Relaxed structures: ZnO/Mg0.125Cd0.25Zn0.625O on Cd0.25Zn0.75O(0001)

Each layer is strained to the substrate's lattice, and an alloy is one quasirandom cell.

Bulk Mg0.125Cd0.25Zn0.625O, strained in its (0001) plane (4 Cd, 2 Mg, 16 O and 10 Zn atoms), relaxed in r2SCAN+rVV10:
32
Lattice="6.64 0 0 -3.32 5.7504 0 0 0 10.6983" pbc="T T T"
O 1.66 1.118 0.592
O 0.142 3.78 0.59
O 3.179 3.782 0.819
O 4.981 0.947 0.9
Mg 0.01 1.947 1.297
Cd -1.624 4.819 1.305
Zn 3.304 1.91 1.377
Zn 1.624 4.785 1.448
O -0.1 2.021 3.259
O 3.423 1.983 3.35
O 1.636 4.788 3.448
O -1.655 4.662 3.484
Zn 5.011 0.984 3.969
Mg -0.004 3.814 4.04
Zn 3.308 3.836 4.035
Cd 1.625 0.988 4.058
O 5.009 0.967 5.978
O -0.01 3.799 6.005
O 3.338 3.826 6.04
O 1.648 0.936 6.226
Zn 1.647 4.787 6.541
Zn 3.348 1.902 6.608
Zn -0.01 1.927 6.696
Zn -1.631 4.756 6.691
O 1.529 4.733 8.481
O 3.24 1.842 8.551
O 0.081 1.969 8.666
O -1.545 4.842 8.687
Zn 1.669 0.975 9.277
Zn 0.028 3.828 9.304
Cd 3.285 3.836 9.339
Cd 4.972 0.915 9.411

A superlattice of the two layers (6 Cd, 4 Mg, 48 O and 38 Zn atoms), relaxed in r2SCAN:
96
Lattice="6.64 0 0 -3.32 5.7504 0 0 0 31.1877" pbc="T T T"
O 4.994 0.957 0.575
O 0.014 3.81 0.624
O 3.315 3.818 0.617
O 1.665 0.949 0.854
Zn 3.362 1.917 1.225
Zn -1.656 4.741 1.221
Zn 1.664 4.794 1.184
Zn -0.027 1.917 1.254
O -0.015 1.919 3.228
O 3.341 1.919 3.209
O -1.658 4.769 3.207
O 1.663 4.793 3.175
Zn 1.666 0.951 3.716
Zn 4.979 0.945 3.776
Zn 0.009 3.837 3.763
Zn 3.316 3.833 3.761
O 1.662 0.957 5.715
O 0.004 3.836 5.746
O 3.317 3.835 5.744
O 4.979 0.953 5.757
Zn 0.008 1.915 6.286
Zn 3.313 1.915 6.291
Zn -1.66 4.797 6.288
Zn 1.661 4.788 6.308
O 0.005 1.92 8.272
O 3.314 1.92 8.278
O -1.66 4.796 8.274
O 1.659 4.79 8.291
Zn 1.658 0.958 8.837
Zn 4.982 0.966 8.813
Zn -0.006 3.834 8.835
Zn 3.326 3.836 8.834
O 1.656 0.959 10.823
O 4.982 0.969 10.795
O -0.01 3.836 10.821
O 3.327 3.839 10.819
Zn 1.658 4.805 11.333
Zn -0.005 1.918 11.374
Zn 3.324 1.917 11.352
Zn -1.661 4.799 11.395
O 3.327 1.917 13.332
O 1.655 4.817 13.308
O -0.013 1.918 13.358
O -1.664 4.805 13.392
Zn 1.666 0.993 13.909
Zn 4.969 0.955 13.921
Zn 0.028 3.845 13.884
Zn 3.284 3.834 13.873
O 3.166 3.772 15.836
O 4.982 0.952 15.914
O 1.647 1.11 15.889
O 0.126 3.777 15.851
Mg -0.025 1.937 16.454
Zn 3.336 1.923 16.472
Cd -1.677 4.781 16.468
Zn 1.649 4.806 16.528
O -0.128 2.012 18.412
O 3.446 2.001 18.457
O 1.643 4.79 18.554
O -1.662 4.663 18.654
Cd 1.641 1.008 19.133
Zn 4.999 0.971 19.103
Mg -0.001 3.817 19.144
Zn 3.298 3.838 19.167
O 4.998 0.962 21.116
O -0.004 3.799 21.113
O 3.33 3.822 21.177
O 1.648 0.938 21.32
Zn 3.337 1.898 21.724
Zn 1.642 4.784 21.659
Zn -0.007 1.924 21.783
Zn -1.629 4.76 21.771
O 1.526 4.73 23.605
O 3.237 1.839 23.675
O 0.085 1.97 23.766
O -1.542 4.845 23.786
Zn 1.662 0.971 24.376
Zn 0.019 3.823 24.4
Cd 3.292 3.839 24.429
Cd 4.981 0.919 24.505
O 1.658 1.117 26.407
O 0.138 3.773 26.398
O 3.187 3.786 26.622
O 4.994 0.954 26.704
Mg 0.018 1.95 27.103
Cd -1.62 4.818 27.109
Zn 3.311 1.91 27.153
Zn 1.623 4.786 27.221
O -0.091 2.027 29.073
O 3.43 1.983 29.135
O 1.632 4.789 29.231
O -1.646 4.666 29.306
Zn 5.011 0.978 29.739
Mg 0.007 3.822 29.843
Zn 3.299 3.836 29.795
Cd 1.641 0.997 29.852

A superlattice of the two layers (5 Cd, 3 Mg, 48 O and 40 Zn atoms), relaxed in r2SCAN:
96
Lattice="6.64 0 0 -3.32 5.7504 0 0 0 31.1877" pbc="T T T"
O -0.01 1.918 0.632
O 3.342 1.919 0.614
O -1.655 4.77 0.611
O 1.665 4.792 0.578
Zn 1.67 0.952 1.131
Zn 4.982 0.944 1.18
Zn 0.013 3.838 1.171
Zn 3.317 3.833 1.166
O 1.663 0.956 3.13
O 4.982 0.952 3.163
O 0.006 3.835 3.155
O 3.319 3.833 3.153
Zn 0.007 1.913 3.7
Zn 3.318 1.914 3.702
Zn -1.659 4.794 3.7
Zn 1.663 4.789 3.718
O 0.003 1.915 5.689
O 3.319 1.915 5.691
O -1.659 4.792 5.69
O 1.661 4.791 5.703
Zn 1.661 0.957 6.248
Zn 4.981 0.961 6.246
Zn -0.002 3.831 6.247
Zn 3.324 3.831 6.248
O 1.659 0.956 8.236
O 4.98 0.961 8.235
O -0.003 3.83 8.235
O 3.323 3.831 8.236
Zn 0.001 1.915 8.796
Zn 3.318 1.914 8.793
Zn -1.659 4.792 8.796
Zn 1.66 4.791 8.778
O 0.003 1.914 10.788
O 3.315 1.913 10.783
O -1.66 4.795 10.788
O 1.659 4.79 10.761
Zn 4.978 0.95 11.327
Zn 0.007 3.836 11.333
Zn 3.312 3.834 11.325
Zn 1.66 0.958 11.361
O 4.971 0.937 13.31
O 0.011 3.84 13.32
O 3.3 3.836 13.309
O 1.658 0.956 13.361
Zn -0.029 1.918 13.865
Zn 3.337 1.927 13.878
Zn -1.671 4.766 13.864
Zn 1.663 4.79 13.921
O -0.129 1.99 15.832
O -1.662 4.644 15.835
O 3.437 1.987 15.855
O 1.645 4.778 15.937
Cd 1.641 0.949 16.481
Zn 4.986 0.952 16.487
Mg -0.021 3.822 16.471
Zn 3.323 3.843 16.503
O 4.993 0.967 18.497
O -0.026 3.821 18.454
O 3.34 3.839 18.522
O 1.642 0.943 18.676
Zn 1.637 4.782 19.013
Zn -0.01 1.944 19.137
Zn 3.329 1.913 19.078
Zn -1.634 4.772 19.164
O 3.23 1.85 21.036
O 1.523 4.729 20.966
O 0.082 1.98 21.129
O -1.547 4.856 21.176
Zn 1.659 0.987 21.755
Zn 0.019 3.829 21.778
Cd 3.285 3.843 21.812
Cd 4.976 0.924 21.865
O 1.658 1.124 23.79
O 0.137 3.778 23.78
O 3.186 3.789 24.007
O 4.993 0.956 24.073
Zn 3.314 1.913 24.541
Mg 0.014 1.953 24.487
Cd -1.621 4.824 24.491
Zn 1.621 4.791 24.606
O -0.093 2.029 26.46
O 3.43 1.984 26.527
O 1.634 4.792 26.621
O -1.645 4.667 26.692
Zn 5.012 0.98 27.135
Cd 1.639 0.997 27.245
Mg 0.008 3.824 27.232
Zn 3.302 3.837 27.188
O 4.999 0.958 29.163
O 0.017 3.811 29.206
O 3.319 3.82 29.203
O 1.67 0.95 29.435
Zn -0.019 1.919 29.845
Zn 3.366 1.92 29.813
Zn -1.65 4.744 29.812
Zn 1.667 4.794 29.768
